Relaxed surfaces of ScInSnS3 (P21/m)

Miller indices refer to the conventional cell with roughly a = 7.6 Å, b = 3.8 Å, c = 9.9 Å, beta = 94.6°. A slab's termination, or an adsorbate's site, needn't be the most stable one. Unless it was free, the lattice is the bulk crystal's, which may come from another functional.

A (20-3) slab (8 In, 24 S, 8 Sc and 8 Sn atoms), relaxed in r2SCAN+rVV10:
48
Lattice="3.7577 0 0 0 28.3614 0 0 0 29.18" pbc="T T F"
In 2.818 5.249 7.542
S 2.818 2.477 8.133
Sn 2.818 28.261 8.435
S 0.939 5.263 9.654
Sc 0.939 2.655 9.891
In 2.818 16.765 10.069
S 0.939 0.089 10.186
Sn 2.818 11.298 10.278
S 2.818 13.962 10.297
S 2.818 8.115 11.299
Sc 2.818 5.543 11.482
S 2.818 2.953 11.675
S 0.939 11.368 12.041
Sc 0.939 13.964 12.047
S 0.939 16.554 12.183
Sn 0.939 8.309 13.058
In 2.818 27.84 13.147
S 0.939 5.666 13.205
Sn 2.818 22.344 13.293
S 2.818 25.026 13.401
In 0.939 2.816 13.876
S 2.818 13.993 13.863
Sc 2.818 16.572 14.044
S 2.818 19.161 14.123
S 0.939 22.37 15.057
Sc 0.939 24.959 15.136
In 2.818 10.353 15.304
S 0.939 27.538 15.317
S 0.939 16.505 15.779
Sn 0.939 19.187 15.887
S 2.818 7.504 15.975
In 0.939 13.691 16.033
Sn 2.818 4.86 16.122
S 2.818 24.977 16.997
S 2.818 1.801 17.139
Sc 2.818 27.567 17.133
S 0.939 10.217 17.505
Sc 0.939 7.627 17.698
S 0.939 5.055 17.881
Sn 0.939 1.872 18.902
S 0.939 27.569 18.883
S 2.818 13.081 18.994
In 0.939 24.766 19.111
Sc 2.818 10.514 19.289
S 2.818 7.907 19.526
Sn 0.939 13.27 20.745
S 0.939 10.693 21.047
In 0.939 7.921 21.638

A (301) slab (10 In, 30 S, 10 Sc and 10 Sn atoms), relaxed in r2SCAN+rVV10:
60
Lattice="3.7577 0 0 0 30.7343 0 0 0 32.1693" pbc="T T F"
S 2.818 2.367 7.81
Sn 0.939 4.029 8.352
In 2.818 28.505 8.966
S 2.818 23.626 9.845
S 0.939 30.509 9.756
Sc 2.818 1.571 10.234
Sn 0.939 25.355 10.201
S 0.939 3.225 10.833
In 2.818 19.219 11.452
S 2.818 27.995 11.744
S 0.939 21.236 12.12
Sc 0.939 29.705 12.204
Sc 2.818 23.071 12.318
S 2.818 14.678 12.488
S 2.818 0.702 12.683
S 0.939 24.768 12.734
Sn 0.939 16.39 12.865
In 0.939 2.713 13.609
In 2.818 10.256 13.938
S 2.818 18.999 14.332
Sn 2.818 27.274 14.308
S 0.939 12.274 14.668
Sc 0.939 20.741 14.684
S 0.939 28.996 14.685
S 2.818 22.525 14.892
S 2.818 5.493 14.958
Sc 2.818 14.077 14.964
Sn 0.939 7.234 15.3
S 0.939 15.791 15.409
In 0.939 24.592 15.657
In 2.818 1.12 16.513
S 2.818 9.921 16.761
Sn 2.818 18.478 16.869
Sc 0.939 11.634 17.206
S 0.939 20.219 17.212
S 0.939 3.187 17.277
Sc 2.818 4.97 17.485
S 2.818 13.437 17.501
S 2.818 27.45 17.484
S 0.939 6.712 17.837
Sn 0.939 29.172 17.862
In 0.939 15.455 18.232
In 2.818 22.998 18.56
Sn 2.818 9.322 19.305
S 2.818 0.944 19.435
S 0.939 25.01 19.486
S 0.939 11.033 19.681
Sc 0.939 2.641 19.851
S 2.818 4.476 20.05
Sc 2.818 26.74 19.965
S 0.939 28.45 20.425
In 0.939 6.492 20.717
S 2.818 22.487 21.336
Sc 0.939 24.141 21.935
Sn 2.818 0.356 21.969
S 0.939 2.086 22.324
S 2.818 25.936 22.413
In 0.939 27.941 23.203
Sn 2.818 21.682 23.817
S 0.939 23.345 24.359
